Relaxed structures: Ca0.5Pb0.5Zr0.5Hf0.5O3/KTaO3 on Ca0.5Pb0.5Zr0.5Hf0.5O3(001)

Each layer is strained to the substrate's lattice, and an alloy is one ordered cell. In a superlattice, the layers' middles were held while the interfaces relaxed.

Bulk Ca0.5Pb0.5Zr0.5Hf0.5O3, strained in its (001) plane, started from a⁻a⁻c⁻ tilts (Ca0.5Pb0.5Zr0.5Hf0.5O3), relaxed in r2SCAN:
{"group": "P-1", "cell": {"a": 5.743, "b": 5.743, "c": 8.126, "alpha": 90.04, "beta": 90.06, "gamma": 90.0}, "sites": [["Ca", "2i", 0.0383, 0.4922, 0.7505], ["Hf", "1b", 0, 0, 0.5], ["Hf", "1e", 0.5, 0.5, 0], ["O", "2i", 0.0019, 0.0964, 0.2511], ["O", "2i", 0.2028, 0.7041, 0.4493], ["O", "2i", 0.2042, 0.7013, 0.0501], ["O", "2i", 0.2852, 0.2128, 0.5428], ["O", "2i", 0.2866, 0.215, 0.9571], ["O", "2i", 0.4584, 0.5757, 0.751], ["Pb", "2i", 0.4781, 0.9896, 0.2502], ["Zr", "1a", 0, 0, 0], ["Zr", "1h", 0.5, 0.5, 0.5]]}

Bulk KTaO3, strained in its (001) plane, started from a⁻a⁻c⁻ tilts (KTaO3), relaxed in r2SCAN:
{"group": "P4/mmm", "cell": {"a": 4.061, "c": 3.966}, "sites": [["K", "1b", 0, 0, 0.5], ["O", "1d", 0.5, 0.5, 0.5], ["O", "2f", 0, 0.5, 0], ["Ta", "1c", 0.5, 0.5, 0]]}

A superlattice of the two layers (5 Ca, 5 Hf, 13 K, 72 O, 6 Pb, 13 Ta and 6 Zr atoms), relaxed in r2SCAN:
120
Lattice="5.743 0 0 0 5.743 0 -0.0151 -0.0235 48.1241" pbc="T T T"
Ta 2.813 2.858 -0.002
Zr 0.001 5.717 0.032
O 4.146 1.379 0.34
O 4.322 4.222 0.291
Pb 5.669 2.767 2.013
O 2.554 3.057 2.008
Ca 2.831 5.559 1.962
O 0.468 0.01 2.069
O 4.004 1.127 3.641
O 4.555 4.048 3.791
Hf 5.705 -0.002 4.08
Zr 2.865 2.87 4.068
O 1.188 1.65 4.383
O 1.703 4.584 4.439
O 5.176 0.001 6.096
Ca 2.811 0.212 6.096
O 3.293 2.609 6.099
Pb 0.042 2.986 6.084
O 1.71 4.562 7.719
O 1.23 1.638 7.777
Hf 2.866 2.863 8.126
Zr 5.738 5.734 8.126
O 4.022 1.164 8.533
O 4.502 4.088 8.474
O 2.429 3.099 10.149
O 0.547 0 10.166
Pb 5.676 2.735 10.159
Ca 2.909 5.512 10.153
O 4.036 1.152 11.777
O 4.512 4.093 11.84
Zr 2.863 2.859 12.189
Hf 5.735 5.73 12.189
O 1.214 1.625 12.537
O 1.691 4.565 12.6
Ca 2.817 0.205 14.224
O 3.297 2.618 14.228
Pb 0.05 2.982 14.218
O 5.179 5.718 14.211
O 1.703 4.56 15.85
O 1.21 1.642 15.912
Zr 5.718 -0.007 16.236
Hf 2.871 2.853 16.242
O 3.996 1.141 16.637
O 4.49 4.087 16.587
Ca 2.891 5.489 18.241
Pb 5.723 2.783 18.327
O 2.447 3.081 18.261
O 0.515 5.711 18.276
O 4.007 1.123 19.906
O 4.432 4.101 20.071
Zr 2.846 2.794 20.289
Hf 5.732 5.732 20.27
O 1.128 1.645 20.508
O 1.488 4.376 20.572
Pb 0.156 3.082 22.269
K 2.851 0.034 22.362
O 2.969 2.792 22.42
O 5.566 5.66 22.414
Ta 5.712 0.13 24.35
O 1.388 1.408 24.31
O 1.415 4.253 24.277
O 4.296 1.418 24.432
Ta 2.897 2.972 24.358
O 4.266 4.286 24.422
K 2.844 0.048 26.347
O 2.812 2.822 26.341
K -0.002 2.928 26.349
O 0.02 5.685 26.333
Ta 5.729 0.11 28.307
O 1.401 1.398 28.323
O 4.309 1.397 28.296
Ta 2.853 2.982 28.31
O 1.437 4.271 28.326
O 4.273 4.268 28.301
K 2.857 0.013 30.296
O 2.862 2.829 30.287
K 5.726 2.883 30.296
O 5.72 5.703 30.285
O 1.421 1.412 32.26
O 4.292 1.412 32.261
Ta 2.856 2.848 32.26
O 1.421 4.284 32.26
O 4.292 4.284 32.261
Ta 5.728 5.72 32.26
O 2.855 2.848 34.243
K 5.728 2.848 34.243
K 2.856 5.72 34.243
O 5.729 5.72 34.243
O 1.421 1.412 36.227
O 4.292 1.412 36.226
Ta 2.856 2.848 36.226
O 1.421 4.284 36.227
O 4.292 4.284 36.226
Ta 5.728 5.72 36.226
O 2.857 2.848 38.209
K 5.728 2.848 38.209
K 2.857 5.719 38.209
O 5.727 5.719 38.209
O 1.447 1.433 40.184
O 4.316 1.401 40.197
Ta 2.736 2.851 40.186
O 1.447 4.27 40.182
O 4.316 4.301 40.196
Ta 5.608 5.722 40.194
O 0.047 -0.02 42.158
K 2.791 -0.018 42.164
O 2.87 2.856 42.175
K 5.673 2.855 42.162
O 4.314 1.411 44.107
Ta 2.749 2.857 44.141
O 4.312 4.306 44.116
Ta 5.598 -0.012 44.151
O 1.453 1.444 44.177
O 1.453 4.269 44.184
K 2.816 -0.008 46.106
O 5.669 -0.002 46.089
K 5.701 2.863 46.108
O 2.991 2.843 46.156
O 1.56 4.354 48.042
O 1.377 1.546 48.081
